Relaxed surfaces of NCd8Sn16Mg8P31 (P1)

Miller indices refer to the conventional cell with roughly a = 11.7 Å, b = 11.7 Å, c = 11.4 Å, alpha = 90.0°, beta = 90.0°, gamma = 90.0°. A slab's termination, or an adsorbate's site, needn't be the most stable one. Unless it was free, the lattice is the bulk crystal's, which may come from another functional.

A (110) slab (16 Cd, 16 Mg, 2 N, 62 P and 32 Sn atoms), relaxed in r2SCAN with the first 63 atoms held:
128
Lattice="11.472 0 0 0.0296 16.6469 0 0 0 29.0199" pbc="T T F"
P 10.121 6.254 11.328
P 10.163 10.277 11.303
P 4.269 10.394 11.329
P 10.048 2.01 11.372
P 4.309 2.098 11.403
Cd 0.044 4.105 11.382
Sn 5.736 4.17 11.36
P 4.28 6.243 11.37
Cd 5.784 8.324 11.393
Sn 5.776 12.427 11.36
Cd 0.064 12.455 11.365
P 4.353 14.495 11.378
P 10.07 14.562 11.398
Sn 0.058 16.605 11.418
Cd 5.793 16.626 11.379
P 1.504 8.299 13.343
P 7.224 4.165 13.406
Sn 8.683 6.237 13.423
Sn 2.926 10.366 13.446
Mg 8.726 10.373 13.425
P 7.235 12.452 13.438
Sn 2.909 2.043 13.492
Mg 8.661 2.052 13.486
P 1.496 4.118 13.499
Mg 2.915 6.211 13.485
P 7.258 8.31 13.491
P 1.51 12.443 13.493
Mg 2.93 14.537 13.47
Sn 8.667 14.549 13.485
P 1.507 16.625 13.494
P 7.238 16.621 13.506
P 10.079 6.163 15.518
Cd 0.079 8.271 15.514
Sn 5.794 8.295 15.541
P 4.321 10.335 15.536
P 4.243 1.995 15.629
P 10.145 2.01 15.567
Sn 0.059 4.111 15.556
Cd 5.763 4.091 15.551
P 4.348 6.236 15.561
P 10.104 10.402 15.552
Sn 0.07 12.459 15.55
Cd 5.731 12.486 15.55
P 10.133 14.53 15.554
P 4.272 14.635 15.615
Sn 5.784 16.637 15.556
Cd 0.258 16.585 15.801
Sn 8.678 2.024 17.609
P 1.537 4.032 17.583
P 7.256 4.096 17.648
Sn 2.931 6.147 17.635
Mg 8.663 6.201 17.618
P 7.248 8.295 17.586
Mg 2.905 10.398 17.641
Sn 8.665 10.368 17.617
P 7.232 12.44 17.64
P 1.527 12.559 17.592
Mg 8.67 14.516 17.612
P 7.261 16.615 17.589
Mg 2.656 1.665 17.652
P 1.516 8.246 17.675
Sn 2.793 14.747 17.67
N 1.558 16.503 17.796
P 4.092 2 6.902
P 9.93 14.467 6.894
P 10.111 6.28 6.954
P 3.969 10.285 7.029
P 9.927 2.141 7.116
P 4.173 14.596 7.12
P 4.015 6.351 7.197
P 10.137 10.351 7.167
Cd 11.145 16.547 7.64
Sn 5.33 0.087 7.652
Cd 5.238 4.111 7.671
Sn 11.146 4.249 7.68
Sn 5.313 8.423 7.68
Cd 5.281 12.328 7.686
Sn 11.163 12.567 7.679
Cd 11.459 8.22 7.868
Mg 8.737 6.201 9.135
Mg 2.95 2.046 9.21
P 7.26 8.267 9.222
Sn 8.693 10.348 9.233
Mg 8.719 14.499 9.17
P 7.277 16.6 9.23
Sn 8.618 2.072 9.269
P 1.553 4.19 9.285
P 7.203 4.165 9.306
Mg 2.666 9.97 9.271
P 1.582 12.351 9.253
P 7.251 12.424 9.306
Sn 2.923 14.498 9.294
Sn 2.738 6.432 9.36
P 1.529 16.601 9.385
N 1.536 8.19 9.566
Sn 0.2 8.258 11.231
Sn 0.246 16.539 19.495
P 10.204 1.938 19.594
P 10.21 14.493 19.649
P 4.309 1.975 19.674
Sn 5.767 4.049 19.694
P 4.361 6.14 19.7
P 10.11 6.15 19.743
Sn 0.045 8.241 19.739
P 10.089 10.317 19.693
P 4.376 10.354 19.75
Sn 5.762 12.472 19.701
P 4.317 14.555 19.697
Cd 0.189 4.074 19.829
Cd 5.885 8.237 19.829
Cd 0.19 12.366 19.846
Cd 5.928 16.582 19.867
Sn 8.337 14.693 21.309
Mg 8.451 1.965 21.401
Sn 2.511 2.164 21.384
Sn 8.215 6.298 21.366
Mg 8.289 10.316 21.442
Sn 2.505 10.477 21.403
Mg 2.588 6.136 21.477
Mg 2.597 14.45 21.501
P 1.311 0.008 21.751
P 7.103 4.108 21.83
P 7.11 12.567 21.822
P 1.333 8.328 21.895
P 1.335 4.09 22.198
P 7.067 8.246 22.172
P 1.339 12.409 22.211
P 7.19 16.616 22.162

A (1-10) slab (16 Cd, 16 Mg, 2 N, 62 P and 32 Sn atoms), relaxed in r2SCAN with the first 63 atoms held:
128
Lattice="11.472 0 0 -0.0421 16.6483 0 0 0 29.0798" pbc="T T F"
N 1.445 14.395 11.338
P 7.166 2.038 11.447
Sn 11.458 4.126 11.427
Cd 5.722 4.164 11.447
P 1.439 6.193 11.404
Sn 5.716 8.327 11.449
Cd 0.001 8.354 11.425
P 1.426 10.525 11.448
Sn 0.13 12.694 11.397
Cd 0.144 16.391 11.416
P 1.435 2.049 11.451
P 7.17 6.282 11.453
P 7.18 10.376 11.459
Cd 5.706 12.475 11.469
P 7.148 14.603 11.45
Sn 5.67 16.636 11.467
Mg 2.572 14.544 13.147
P 10.085 12.569 13.422
Sn 2.867 2.057 13.515
Mg 8.618 2.063 13.525
P 10.006 4.176 13.478
Sn 8.587 6.255 13.526
P 4.243 8.336 13.488
Sn 2.848 10.426 13.515
Mg 8.648 10.447 13.522
P 4.191 12.544 13.539
Sn 8.594 14.588 13.506
P 4.158 16.567 13.473
P 10.061 16.629 13.488
P 4.267 4.145 13.566
Mg 2.827 6.231 13.556
P 10.026 8.321 13.556
P 1.453 14.618 15.513
Cd 5.721 0.001 15.568
P 1.454 2.054 15.59
P 7.182 2.147 15.637
Cd 0.002 4.17 15.573
Sn 5.694 4.192 15.638
P 7.154 6.236 15.599
Sn -0.008 8.326 15.613
Cd 5.653 8.327 15.64
P 1.432 10.383 15.592
P 7.157 10.439 15.602
Cd -0.013 12.512 15.6
Sn 5.698 12.516 15.571
P 7.171 14.553 15.578
Sn -0.025 16.645 15.589
P 1.449 6.285 15.718
P 10.037 0.039 17.64
P 4.275 12.504 17.639
Sn 2.847 14.57 17.629
Mg 2.873 2.072 17.684
Sn 8.641 2.134 17.709
P 4.238 4.188 17.711
P 10.079 4.229 17.722
Mg 8.592 6.269 17.675
P 10.055 8.327 17.684
Mg 2.852 10.411 17.687
Sn 8.589 10.396 17.698
P 9.992 12.483 17.707
Mg 8.579 14.588 17.683
P 4.264 16.645 17.714
P 4.194 8.267 17.789
P 1.605 2.001 6.913
P 7.352 6.16 6.944
P 1.605 10.313 6.902
P 7.216 14.516 6.959
P 7.282 2.061 7.227
P 1.576 6.278 7.154
P 7.284 10.516 7.235
P 1.588 14.599 7.32
Cd 0.357 12.353 7.642
Sn 0.396 0.084 7.692
Cd 0.359 4.057 7.654
Sn 6.148 4.236 7.717
Cd 6.14 8.243 7.687
Sn 0.376 8.407 7.676
Cd 5.941 16.529 7.744
Sn 6.016 12.612 7.774
Mg 2.764 2.035 9.232
Mg 8.525 6.211 9.244
Mg 2.751 10.338 9.23
Mg 8.467 14.542 9.214
P 4.238 4.107 9.3
Sn 2.865 6.218 9.314
P 9.965 8.316 9.296
P 9.987 16.571 9.344
Sn 8.61 2.024 9.369
P 9.982 4.133 9.393
P 4.259 8.309 9.395
Sn 8.612 10.451 9.374
P 4.137 12.442 9.401
P 10.03 12.552 9.403
P 4.111 16.581 9.506
Sn 2.67 14.508 9.583
Sn 2.725 6.215 17.851
N 1.47 6.084 19.566
Sn 0.197 4.37 19.704
P 1.421 14.547 19.698
Sn 5.77 0.021 19.8
P 1.414 2.142 19.762
P 7.219 2.096 19.796
P 7.161 6.235 19.83
Cd 0.133 8.045 19.81
Sn 5.69 8.294 19.844
P 1.387 10.36 19.785
P 7.16 10.36 19.787
Sn -0.013 12.469 19.771
P 7.139 14.572 19.815
Cd 5.629 12.455 19.903
Cd 11.367 16.646 19.865
Cd 5.626 4.148 19.96
Mg 2.774 6.212 21.174
Mg 9.128 2.107 21.45
Sn 3.267 2.254 21.415
Sn 9.095 6.411 21.407
Sn 3.25 10.54 21.42
Sn 9.031 14.734 21.442
Mg 9.05 10.348 21.457
Mg 3.193 14.546 21.49
P 4.458 0.119 21.944
P 10.382 4.327 21.859
P 4.201 8.284 21.872
P 10.2 12.58 21.939
P 4.192 4.337 22.142
P 10.368 8.309 22.117
P 10.27 0.014 22.224
P 4.417 12.475 22.226

A (101) slab (16 Cd, 16 Mg, 2 N, 62 P and 32 Sn atoms), relaxed in r2SCAN with the first 63 atoms held:
128
Lattice="11.7845 0 0 0.0051 16.4028 0 0 0 28.8745" pbc="T T F"
P 7.383 3.873 11.337
P 1.494 3.99 11.345
Mg 8.839 1.801 11.376
Mg 2.924 1.862 11.409
Sn 8.864 5.905 11.385
Sn 2.836 6.137 11.372
N 1.674 7.946 11.447
P 7.407 7.947 11.404
Sn 2.829 9.759 11.405
Sn 8.871 9.987 11.391
P 1.457 11.891 11.396
P 7.357 11.995 11.392
Cd 2.933 14.028 11.351
Cd 8.841 14.094 11.379
P 1.466 16.166 11.371
P 7.338 16.173 11.378
Mg 0.292 7.889 13.075
P 10.312 1.707 13.437
Cd 5.889 3.834 13.428
Cd 11.781 3.813 13.434
P 4.336 5.916 13.393
P 10.352 5.946 13.406
Mg 5.915 7.885 13.446
P 4.399 9.894 13.397
P 10.415 9.855 13.378
Sn 5.861 11.963 13.415
Sn 11.784 11.961 13.437
P 4.443 14.037 13.436
Sn 5.894 16.096 13.431
P 4.407 1.728 13.46
P 10.348 14.024 13.461
Sn 0.016 16.08 13.454
P 1.432 7.806 15.414
P 7.401 16.057 15.447
Sn 2.95 1.69 15.504
Sn 8.881 1.681 15.5
P 1.51 3.747 15.514
P 7.434 3.753 15.512
Sn 2.947 5.809 15.482
Sn 8.892 5.821 15.473
P 7.365 7.817 15.51
Cd 2.944 9.877 15.512
Cd 8.877 9.894 15.462
P 1.451 11.97 15.489
P 7.311 11.965 15.488
Mg 2.954 14.002 15.476
Mg 8.863 13.995 15.516
P 1.492 16.06 15.516
P 4.446 5.736 17.497
P 10.349 5.764 17.519
Sn 0.017 7.812 17.512
Sn 0.011 11.928 17.548
Cd 5.926 16.014 17.537
P 4.322 1.619 17.605
P 10.334 1.628 17.573
Mg 5.888 3.648 17.552
Mg 0.011 3.688 17.552
Sn 5.894 7.794 17.551
P 4.437 9.847 17.597
P 10.355 9.867 17.569
Sn 5.857 11.925 17.563
P 4.366 13.982 17.569
P 10.364 13.994 17.586
P 7.263 8.109 6.881
P 1.165 3.962 6.991
P 1.448 12.126 7.038
P 7.07 4.028 7.061
P 1.237 8.102 7.085
P 7.357 12.086 7.126
P 1.336 16.157 7.142
P 7.226 16.16 7.162
Cd 2.572 1.996 7.629
Mg 2.519 5.969 7.556
Mg 8.481 6.016 7.6
Cd 8.435 2.013 7.658
Sn 8.517 9.949 7.722
Sn 2.548 9.988 7.709
Sn 2.618 14.156 7.786
Sn 8.495 14.151 7.83
Sn 0.078 3.951 9.206
Sn 5.919 3.975 9.239
Cd 6.014 7.97 9.186
P 10.347 1.903 9.341
P 4.355 6 9.31
P 10.36 5.99 9.343
Mg 0.045 12.049 9.252
Mg 5.898 12.002 9.291
P 4.532 14.132 9.31
P 10.432 14.15 9.329
Sn 0.011 16.283 9.292
Sn 5.886 16.279 9.304
P 4.431 1.903 9.361
P 4.355 9.994 9.401
P 10.372 10.005 9.379
Cd 0.273 7.946 9.529
Cd 0.207 15.981 17.73
Sn 2.806 1.289 19.619
Sn 8.88 1.505 19.646
P 1.542 3.522 19.565
P 7.409 3.591 19.619
Cd 2.979 5.657 19.64
P 1.498 7.76 19.569
P 7.355 7.777 19.617
P 7.37 11.906 19.618
P 1.518 11.961 19.562
N 1.658 15.93 19.588
Cd 8.862 5.706 19.671
Mg 2.987 9.878 19.73
Mg 8.879 9.856 19.711
Sn 8.968 13.906 19.743
Sn 2.884 14.119 19.677
P 7.405 15.913 19.655
Mg 0.058 15.812 20.924
Sn 5.454 3.59 21.12
Sn 11.458 3.611 21.137
Sn 5.462 7.797 21.237
Sn 11.385 7.768 21.197
Cd 5.341 11.907 21.249
Cd 11.376 11.806 21.279
Mg 5.527 15.853 21.331
P 10.388 1.475 21.67
P 4.171 1.572 21.746
P 10.298 14.021 21.805
P 4.356 5.648 21.926
P 10.298 5.634 21.931
P 4.002 13.982 21.865
P 4.223 9.695 21.982
P 10.153 9.664 21.952

A (10-1) slab (16 Cd, 16 Mg, 2 N, 62 P and 32 Sn atoms), relaxed in r2SCAN with the first 63 atoms held:
128
Lattice="11.7845 0 0 -0.0071 16.4528 0 0 0 28.9413" pbc="T T F"
P 10.327 0.025 11.345
Sn 8.874 2.098 11.348
P 4.4 4.139 11.344
P 10.305 4.161 11.323
Cd 2.931 10.313 11.342
P 4.386 12.427 11.307
P 10.402 12.445 11.267
P 4.308 16.445 11.337
Sn 2.943 2.095 11.356
Mg 2.917 6.192 11.427
Mg 8.832 6.224 11.365
P 4.424 8.228 11.364
P 10.342 8.256 11.383
Cd 8.864 10.363 11.358
Sn 8.858 14.435 11.35
P 1.444 14.477 13.254
Mg 0.004 0.096 13.404
Mg 5.881 0.096 13.364
P 1.502 2.136 13.412
P 7.427 2.137 13.418
Cd 5.882 4.222 13.449
Cd 11.774 4.217 13.428
P 7.376 6.314 13.436
Sn -0.002 8.327 13.443
Sn 5.844 8.313 13.44
P 1.438 10.387 13.434
P 7.297 10.388 13.429
Sn 11.771 12.438 13.374
Sn 5.848 12.46 13.376
P 7.344 14.484 13.358
P 1.487 6.308 13.552
P 4.43 12.49 15.449
P 10.335 12.466 15.437
Cd 2.92 14.574 15.389
P 4.439 0.202 15.45
P 10.342 0.181 15.479
Sn 2.94 2.218 15.474
Sn 8.885 2.227 15.485
P 4.329 4.309 15.529
Sn 8.856 6.316 15.468
P 10.351 8.341 15.509
P 4.353 8.357 15.496
Mg 8.85 10.41 15.459
Mg 2.941 10.45 15.465
Cd 8.828 14.549 15.456
P 10.345 4.297 15.559
Sn 2.829 6.335 15.7
Sn 0.01 0.238 17.526
Sn 5.887 0.199 17.508
P 7.358 2.24 17.482
P 1.425 2.335 17.468
Mg 5.908 4.305 17.498
Mg 0.285 4.675 17.494
N 1.667 6.304 17.51
P 7.4 6.348 17.511
Cd 0.198 8.181 17.528
Cd 5.913 8.44 17.528
P 1.478 10.461 17.523
P 7.388 10.53 17.518
Sn 0.003 12.523 17.492
Sn 5.881 12.547 17.508
P 1.453 14.607 17.527
P 7.325 14.6 17.534
P 4.703 4.037 7.007
P 10.616 4.034 6.999
P 4.318 16.264 6.974
P 10.625 16.292 6.978
P 4.539 8.282 7.144
P 4.252 12.376 7.115
P 10.463 8.269 7.162
P 10.509 12.331 7.171
Mg 3.318 2.046 7.567
Mg 9.358 1.965 7.601
Cd 9.221 6.019 7.627
Cd 3.324 6.028 7.651
Sn 9.319 14.435 7.711
Sn 3.242 10.259 7.832
Sn 9.271 10.311 7.859
Sn 3.071 14.446 7.902
Cd 5.781 0.033 9.165
Sn 5.831 4.071 9.197
Sn 11.721 4.069 9.193
Mg 5.844 12.407 9.189
P 1.478 2.035 9.306
P 7.4 2.06 9.267
P 7.33 6.134 9.324
Sn 0.002 8.182 9.306
Sn 5.893 8.167 9.28
P 7.268 10.311 9.287
P 1.318 10.361 9.323
Mg 0.292 12.74 9.297
P 7.39 14.407 9.279
Cd 0.141 16.252 9.26
P 1.442 6.136 9.37
N 1.653 14.334 9.436
Sn 2.827 14.423 11.217
Sn 2.82 6.455 19.305
P 10.336 4.394 19.399
P 4.308 4.374 19.458
P 4.314 8.446 19.542
P 10.298 12.57 19.541
P 4.41 0.216 19.566
P 10.319 0.23 19.583
Cd 2.872 2.263 19.632
Cd 8.835 2.317 19.613
Sn 8.866 6.464 19.573
P 10.343 8.467 19.56
P 4.399 12.562 19.555
Sn 2.867 10.536 19.673
Sn 8.802 10.517 19.652
Mg 2.889 14.594 19.682
Mg 8.785 14.609 19.675
Sn 0.305 4.34 21.114
Sn 6.163 4.399 21.07
Sn 0.412 0.201 21.219
Sn 6.307 0.217 21.181
Mg 6.222 8.525 21.214
Cd 6.357 12.601 21.244
Mg 0.382 8.584 21.284
Cd 0.442 12.609 21.253
P 1.641 6.356 21.532
P 7.506 6.359 21.699
P 7.363 2.388 21.846
P 7.625 10.489 21.814
P 1.489 2.343 21.934
P 1.765 10.551 21.876
P 1.66 14.764 21.941
P 7.542 14.779 21.93

A (011) slab (16 Cd, 16 Mg, 2 N, 62 P and 32 Sn atoms), relaxed in r2SCAN with the first 62 atoms held:
128
Lattice="11.7587 0 0 -0.034 16.4419 0 0 0 29.0792" pbc="T T F"
P 7.409 0.401 11.317
Sn 8.873 2.446 11.343
P 1.475 4.464 11.327
P 7.354 4.481 11.332
Cd 2.987 6.543 11.332
P 7.335 8.65 11.322
Mg 2.966 10.675 11.349
Mg 8.865 10.674 11.309
P 1.494 0.374 11.411
Sn 2.945 2.426 11.356
P 1.493 12.731 11.376
P 7.365 12.748 11.396
Sn 2.94 14.78 11.359
Sn 8.837 14.801 11.362
Sn 0.029 8.661 13.339
Cd 5.902 0.428 13.396
P 10.329 2.484 13.419
Mg 5.881 4.487 13.424
Mg 0.013 4.556 13.388
P 4.466 6.588 13.426
P 10.321 6.623 13.399
Sn 5.902 8.657 13.39
P 4.458 10.716 13.383
P 10.35 10.726 13.363
Sn 0.027 12.791 13.413
Sn 5.859 12.803 13.43
P 10.325 14.835 13.41
P 4.316 2.456 13.459
P 4.324 14.819 13.453
Cd 0.201 0.455 13.667
P 1.492 4.533 15.434
P 7.411 4.591 15.441
Sn 2.958 6.608 15.44
Sn 8.845 6.66 15.441
P 1.478 8.665 15.412
P 7.354 8.681 15.437
Cd 8.841 10.772 15.443
P 1.511 12.971 15.441
P 7.404 0.507 15.482
Sn 2.799 2.356 15.485
Sn 8.868 2.547 15.452
Cd 2.94 10.811 15.455
P 7.33 12.854 15.465
Mg 8.837 14.887 15.451
Mg 2.704 15.271 15.461
N 1.559 0.604 15.62
Sn 0.234 0.567 17.312
P 10.388 2.517 17.449
P 4.399 14.962 17.411
P 10.429 14.99 17.419
Sn 5.908 0.546 17.503
P 4.371 2.53 17.456
Cd 5.884 4.641 17.515
Cd 0.016 4.675 17.524
P 4.393 6.736 17.506
P 10.284 6.753 17.505
Mg 0.047 8.773 17.527
Mg 5.902 8.77 17.503
P 10.347 10.847 17.525
Sn 0.047 12.894 17.482
Sn 5.862 12.899 17.501
P 4.433 10.832 17.551
P 7.189 0.21 6.905
P 7.308 12.643 6.922
P 1.318 0.188 6.957
P 7.08 4.404 6.968
P 1.277 4.567 6.99
P 1.393 12.505 6.955
P 7.171 8.591 7.09
Mg 8.438 6.395 7.516
Cd 2.523 2.422 7.565
Cd 8.414 2.358 7.594
Mg 2.394 6.743 7.644
Sn 2.509 14.686 7.642
Sn 8.409 14.771 7.647
Sn 8.453 10.6 7.664
N 1.584 8.626 7.841
Sn 2.486 10.427 7.822
Sn 0.112 4.454 9.149
Mg 0.095 0.372 9.222
Mg 5.955 0.368 9.162
Sn 5.95 4.432 9.153
P 4.416 6.479 9.185
P 10.346 6.496 9.165
Sn 0.036 8.514 9.226
P 10.351 10.593 9.226
Cd 0.033 12.709 9.233
Cd 5.922 12.683 9.215
P 4.437 2.396 9.309
P 10.353 2.415 9.287
Sn 5.881 8.478 9.268
P 4.463 10.575 9.28
P 4.39 14.733 9.28
P 10.279 14.762 9.288
Cd 8.86 6.556 11.292
P 1.457 8.634 11.3
P 1.562 0.597 19.457
P 7.391 0.603 19.536
P 7.506 4.684 19.537
P 7.408 8.867 19.537
Mg 3.032 2.621 19.638
Mg 8.937 2.59 19.588
P 1.618 4.714 19.567
Sn 2.983 6.841 19.61
Sn 8.846 6.837 19.586
P 1.53 8.86 19.582
P 1.478 12.914 19.586
P 7.37 12.953 19.553
Cd 8.981 14.982 19.608
Sn 3.037 10.914 19.703
Sn 8.915 10.926 19.657
Cd 3.085 14.938 19.66
Sn 11.438 0.533 21.088
Sn 5.609 4.702 21.089
Sn 11.459 4.719 21.084
Sn 5.549 0.533 21.201
Cd 5.547 8.971 21.267
Cd 11.385 8.967 21.271
Mg 5.526 12.977 21.324
Mg 11.367 12.967 21.311
P 4.337 6.711 21.745
P 10.163 6.711 21.743
P 4.431 2.678 21.835
P 10.32 2.658 21.79
P 4.17 10.963 21.889
P 9.996 10.963 21.87
P 10.181 15.117 21.942
P 4.293 15.089 21.989

A (01-1) slab (16 Cd, 16 Mg, 2 N, 62 P and 32 Sn atoms), relaxed in r2SCAN with the first 63 atoms held:
128
Lattice="11.7587 0 0 0.0359 16.4506 0 0 0 28.8723" pbc="T T F"
P 4.322 0.003 11.347
Mg 8.835 2.002 11.333
P 4.397 3.964 11.311
P 10.427 3.972 11.283
Cd 8.868 6.05 11.301
Cd 2.986 6.106 11.345
P 10.32 8.175 11.321
Sn 8.844 10.217 11.339
P 4.392 12.283 11.318
P 10.283 12.283 11.301
Sn 2.974 14.359 11.33
Sn 8.871 14.363 11.309
P 10.359 16.411 11.33
P 4.465 8.201 11.357
Sn 2.957 10.215 11.39
P 1.509 1.941 13.248
P 7.328 1.961 13.366
Sn 0.045 3.979 13.38
Sn 5.86 3.998 13.376
P 1.474 6.046 13.423
P 7.353 6.051 13.406
Mg 11.771 8.108 13.387
P 7.41 10.162 13.407
Cd 5.883 12.236 13.413
Cd 11.774 12.246 13.379
P 1.527 14.321 13.379
P 7.399 14.342 13.362
Sn 0.061 16.359 13.374
Sn 5.893 16.376 13.361
Mg 5.88 8.142 13.457
P 1.491 10.153 13.464
Cd 2.938 1.896 15.408
Cd 8.839 1.884 15.446
P 4.431 3.992 15.443
P 10.345 3.967 15.427
Sn 8.872 6.008 15.441
Mg 3 14.239 15.434
Mg 8.899 14.199 15.433
P 4.492 16.273 15.446
P 10.384 16.253 15.436
Sn 2.944 6.019 15.462
P 4.315 8.123 15.488
P 10.328 8.083 15.459
Sn 8.867 10.118 15.451
P 4.37 12.121 15.521
P 10.387 12.113 15.535
Sn 2.798 10.146 15.642
N 1.558 10.233 17.398
P 7.352 1.821 17.536
Mg 0.045 3.913 17.501
Mg 5.9 3.889 17.503
P 7.408 5.926 17.485
P 1.493 6.02 17.515
Cd 5.901 8.005 17.514
Cd 0.2 8.277 17.493
P 7.403 10.093 17.491
Sn 0.233 11.924 17.48
Sn 5.907 12.114 17.506
P 1.529 14.108 17.473
P 7.369 14.157 17.457
Sn 0.063 16.174 17.5
Sn 5.936 16.225 17.506
P 1.476 1.796 17.552
P 10.519 12.442 6.911
P 4.584 12.503 6.926
P 10.464 0.048 7.037
P 4.207 0.135 7.012
P 10.613 8.209 6.988
P 4.717 8.273 6.986
P 4.419 4.016 7.169
P 10.631 3.977 7.171
Mg 3.329 6.305 7.548
Mg 9.334 6.178 7.604
Cd 3.398 10.329 7.627
Cd 9.299 10.281 7.596
Sn 9.23 2.04 7.735
Sn 3.314 14.368 7.682
Sn 9.341 14.361 7.678
Sn 3.03 2.116 7.906
P 1.502 6.123 9.249
P 7.352 6.154 9.196
Sn 5.844 8.226 9.173
Sn 11.722 8.179 9.179
Mg 5.854 12.311 9.168
Mg 11.747 12.317 9.178
P 7.392 14.39 9.238
Cd 5.832 16.444 9.191
Cd 0.191 0.281 9.28
P 7.309 2.065 9.269
N 1.533 2.21 9.339
Sn 0.24 3.952 9.294
Sn 5.856 4.159 9.251
P 1.466 10.241 9.345
P 7.358 10.263 9.294
P 1.451 14.458 9.319
Mg 2.723 2.02 11.092
Mg 2.733 10.058 19.146
P 4.396 3.804 19.541
P 10.286 3.809 19.532
P 4.256 8 19.508
P 10.269 7.989 19.506
P 4.386 11.997 19.501
P 10.449 12.005 19.493
Sn 2.956 5.835 19.588
Sn 8.868 5.858 19.552
Mg 8.838 10.062 19.628
Cd 8.833 14.099 19.613
P 4.493 16.192 19.593
P 10.367 16.177 19.578
Sn 2.897 1.745 19.689
Sn 8.784 1.748 19.669
Cd 2.912 14.155 19.693
Sn 6.182 7.976 21.021
Sn 0.397 7.963 21.064
Sn 6.255 12.074 21.146
Cd 6.301 3.701 21.235
Sn 0.498 12.127 21.19
Cd 0.399 3.708 21.254
Mg 0.462 16.143 21.332
Mg 6.379 16.123 21.306
P 1.711 9.982 21.571
P 1.639 5.945 21.749
P 7.49 5.983 21.671
P 7.395 9.963 21.796
P 1.779 1.713 21.878
P 7.676 1.705 21.867
P 7.537 13.944 21.895
P 1.672 14.028 22.02
